Relaxed surfaces of Sc4HfN5 (Immm)

Miller indices refer to the conventional cell with roughly a = 3.2 Å, b = 4.5 Å, c = 16.0 Å. A slab's termination, or an adsorbate's site, needn't be the most stable one. Unless it was free, the lattice is the bulk crystal's, which may come from another functional.

A (010) slab (5 Hf, 25 N and 20 Sc atoms), relaxed in r2SCAN:
50
Lattice="3.1835 0 0 0 15.931 0 0 0 23.9818" pbc="T T F"
N 1.592 1.533 7.512
N 1.592 4.768 7.514
Sc 0 6.357 7.546
Sc 0 9.574 7.546
N 1.592 11.163 7.514
N 1.592 14.398 7.512
Hf 0 0 7.642
Sc 0 3.221 7.566
N 1.592 7.965 7.558
Sc 0 12.71 7.566
N 0 0 9.722
N 0 3.193 9.715
N 0 6.404 9.719
Hf 1.592 7.965 9.75
N 0 9.527 9.719
N 0 12.738 9.715
Sc 1.592 1.648 9.779
Sc 1.592 4.774 9.755
Sc 1.592 11.156 9.755
Sc 1.592 14.283 9.779
Hf 0 0 11.991
N 1.592 1.565 11.991
Sc 0 3.213 11.991
N 1.592 4.781 11.991
Sc 0 6.345 11.991
N 1.592 7.965 11.991
Sc 0 9.586 11.991
N 1.592 11.15 11.991
Sc 0 12.718 11.991
N 1.592 14.366 11.991
Sc 1.592 1.648 14.203
Sc 1.592 4.774 14.227
Hf 1.592 7.965 14.232
Sc 1.592 11.156 14.227
Sc 1.592 14.283 14.203
N 0 0 14.259
N 0 3.193 14.267
N 0 6.404 14.263
N 0 9.527 14.263
N 0 12.738 14.267
Hf 0 0 16.34
Sc 0 3.221 16.416
Sc 0 6.357 16.436
N 1.592 7.965 16.424
Sc 0 9.574 16.436
Sc 0 12.71 16.416
N 1.592 1.533 16.469
N 1.592 4.768 16.468
N 1.592 11.163 16.468
N 1.592 14.398 16.469

A (105) slab (5 Hf, 25 N and 20 Sc atoms), relaxed in r2SCAN:
50
Lattice="4.4909 0 0 -2.2454 11.2602 0 0 0 24.0658" pbc="T T F"
N 2.245 0.001 7.537
N 0 2.2 7.548
Hf 0 0.028 7.631
Sc 2.245 2.289 7.615
Sc 0 4.514 7.603
N 2.245 4.504 7.56
Sc 2.245 6.717 7.596
N 0 6.758 7.552
Sc 0 8.977 7.584
N 2.245 9.053 7.577
N 2.245 11.245 9.71
Sc 2.245 0.028 9.825
Sc 0 2.285 9.817
N 2.245 2.254 9.768
N 0 4.501 9.762
Sc 2.245 4.499 9.794
Sc 0 6.731 9.777
N 2.245 6.779 9.78
N 0 9.009 9.757
Hf 2.245 8.988 9.798
Sc 0 0.011 12.046
N 2.245 0.007 12.029
Sc 2.245 2.249 12.019
N 0 2.253 12.036
Sc 0 4.49 12.02
N 0 6.76 12.033
Hf 2.245 6.76 12.033
Sc 0 9.03 12.045
N 2.245 8.996 12.008
N 2.245 4.524 12.058
Sc 0 2.232 14.24
Sc 0 11.234 14.249
N 0 0.005 14.298
N 0 4.511 14.309
Hf 2.245 4.532 14.268
N 2.245 6.741 14.286
Sc 0 6.789 14.289
N 0 9.019 14.304
Sc 2.245 9.021 14.272
N 2.245 2.274 14.355
Hf 2.245 2.232 16.435
N 2.245 0.06 16.518
N 0 2.259 16.529
Sc 0 4.543 16.482
N 2.245 4.467 16.489
N 0 6.761 16.514
Sc 2.245 6.803 16.469
Sc 0 9.006 16.462
N 2.245 9.016 16.506
Sc 2.245 11.231 16.45
